Relaxed structures from a DFT study of the Σ3 (112)[1-10] symmetric tilt grain boundary in bcc Nb

They can include metastable forms and reference structures, such as a clean host or a free molecule. Learned potentials proposed many of the starting structures, and made any amorphous part.

One form of the boundary (Nb20), relaxed in r2SCAN:
{"group": "Pnma", "cell": {"a": 27.026, "b": 4.672, "c": 2.861}, "sites": [["Nb", "4c", 0.0252, 0.25, 0.8339], ["Nb", "4c", 0.075, 0.75, 0.4986], ["Nb", "4c", 0.1248, 0.25, 0.159], ["Nb", "4c", 0.1738, 0.75, 0.829], ["Nb", "4c", 0.2247, 0.25, 0.5291]]}

One form of the boundary (Nb20), relaxed in r2SCAN:
{"group": "Pnma", "cell": {"a": 27.026, "b": 4.672, "c": 2.861}, "sites": [["Nb", "4c", 0.0252, 0.75, 0.3339], ["Nb", "4c", 0.075, 0.25, 0.9985], ["Nb", "4c", 0.1248, 0.75, 0.659], ["Nb", "4c", 0.1737, 0.25, 0.329], ["Nb", "4c", 0.2247, 0.75, 0.029]]}

The boundary's supercell (Nb120), relaxed in r2SCAN:
120
Lattice="9.3435 0 0 4.6718 8.5826 0 0 0 27.026" pbc="T T T"
Nb 4.671 2.141 0.754
Nb 9.341 2.142 0.754
Nb 4.671 5.002 0.753
Nb 9.341 5.003 0.754
Nb 4.67 7.863 0.755
Nb 9.342 7.863 0.755
Nb 2.335 1.171 2.099
Nb 7.007 1.169 2.103
Nb 2.335 4.029 2.098
Nb 7.007 4.033 2.103
Nb 7.007 6.895 2.102
Nb 11.679 6.888 2.101
Nb 4.674 0.229 3.423
Nb 9.341 0.228 3.423
Nb 4.674 3.09 3.422
Nb 9.341 3.09 3.421
Nb 4.672 5.95 3.423
Nb 9.343 5.95 3.423
Nb 2.337 2.215 4.797
Nb 7.009 2.209 4.8
Nb 7.009 5.074 4.801
Nb 11.681 5.07 4.798
Nb 7.009 7.938 4.8
Nb 11.681 7.928 4.8
Nb 4.674 0.78 6.169
Nb 9.345 0.78 6.169
Nb 4.674 3.64 6.168
Nb 9.345 3.641 6.168
Nb 4.674 6.502 6.17
Nb 9.346 6.502 6.17
Nb 2.339 1.657 7.544
Nb 7.011 1.655 7.547
Nb 7.011 4.516 7.546
Nb 11.682 4.517 7.546
Nb 7.011 7.378 7.545
Nb 11.683 7.378 7.548
Nb 4.675 2.597 8.866
Nb 9.348 2.597 8.867
Nb 4.676 5.458 8.867
Nb 9.348 5.458 8.867
Nb 4.677 8.319 8.868
Nb 9.347 8.319 8.868
Nb 2.34 0.707 10.216
Nb 7.012 0.708 10.214
Nb 2.34 3.567 10.215
Nb 7.012 3.568 10.213
Nb 7.012 6.429 10.214
Nb 11.684 6.429 10.215
Nb 4.674 1.672 11.56
Nb 9.347 1.672 11.561
Nb 4.676 4.533 11.559
Nb 9.346 4.533 11.559
Nb 4.676 7.394 11.561
Nb 9.346 7.394 11.56
Nb 2.338 2.615 12.921
Nb 7.01 2.614 12.921
Nb 7.01 5.473 12.923
Nb 11.682 5.477 12.919
Nb 7.011 8.336 12.924
Nb 11.682 8.337 12.92
Nb 4.673 0.719 14.268
Nb 9.345 0.719 14.268
Nb 4.674 3.579 14.267
Nb 9.344 3.58 14.266
Nb 4.674 6.44 14.267
Nb 9.344 6.441 14.267
Nb 2.336 1.694 15.614
Nb 7.008 1.688 15.615
Nb 7.008 4.55 15.616
Nb 11.68 4.553 15.611
Nb 7.008 7.414 15.616
Nb 11.68 7.412 15.612
Nb 4.672 2.632 16.936
Nb 9.343 2.633 16.936
Nb 4.674 5.493 16.935
Nb 9.341 5.493 16.935
Nb 4.674 8.354 16.936
Nb 9.341 8.354 16.936
Nb 7.007 0.644 18.313
Nb 2.334 0.655 18.313
Nb 2.335 3.512 18.311
Nb 7.006 3.508 18.314
Nb 7.006 6.374 18.313
Nb 11.679 6.368 18.31
Nb 4.67 2.08 19.683
Nb 9.341 2.081 19.683
Nb 4.67 4.941 19.681
Nb 9.342 4.942 19.681
Nb 4.67 7.803 19.682
Nb 9.341 7.802 19.682
Nb 2.332 1.204 21.061
Nb 7.004 1.204 21.058
Nb 2.333 4.065 21.059
Nb 7.004 4.067 21.059
Nb 7.004 6.927 21.06
Nb 11.676 6.926 21.057
Nb 4.669 0.264 22.381
Nb 9.338 0.264 22.381
Nb 4.668 3.125 22.38
Nb 9.339 3.125 22.38
Nb 4.667 5.986 22.38
Nb 9.341 5.986 22.379
Nb 2.331 2.154 23.728
Nb 7.003 2.154 23.727
Nb 7.003 5.015 23.726
Nb 11.675 5.016 23.728
Nb 7.003 7.875 23.727
Nb 11.675 7.875 23.729
Nb 4.669 1.188 25.073
Nb 9.339 1.189 25.074
Nb 4.669 4.049 25.072
Nb 9.339 4.049 25.072
Nb 4.668 6.91 25.074
Nb 9.341 6.91 25.073
Nb 2.333 0.246 26.433
Nb 7.005 0.246 26.437
Nb 2.333 3.105 26.432
Nb 7.005 3.109 26.436
Nb 7.005 5.969 26.434
Nb 11.677 5.967 26.434

The cleaved cell (Nb20, net moment 1.2 μB), relaxed in r2SCAN:
20
Lattice="4.6718 0 0 0 2.8609 0 0 0 40.026" pbc="T T F"
Nb 2.334 1.52 7.407
Nb 4.67 2.599 8.559
Nb 2.334 0.675 9.889
Nb 4.67 1.645 11.268
Nb 2.334 2.665 12.574
Nb 4.67 0.753 13.953
Nb 2.334 1.724 15.3
Nb 4.67 2.666 16.61
Nb 2.334 0.645 17.991
Nb 4.67 2.071 19.351
Nb 2.334 1.22 20.728
Nb 4.67 0.278 22.05
Nb 2.334 2.163 23.391
Nb 4.67 1.198 24.73
Nb 2.334 0.264 26.096
Nb 4.67 2.156 27.443
Nb 2.334 1.152 28.758
Nb 4.67 0.172 30.137
Nb 2.334 2.09 31.464
Nb 4.67 1.015 32.619
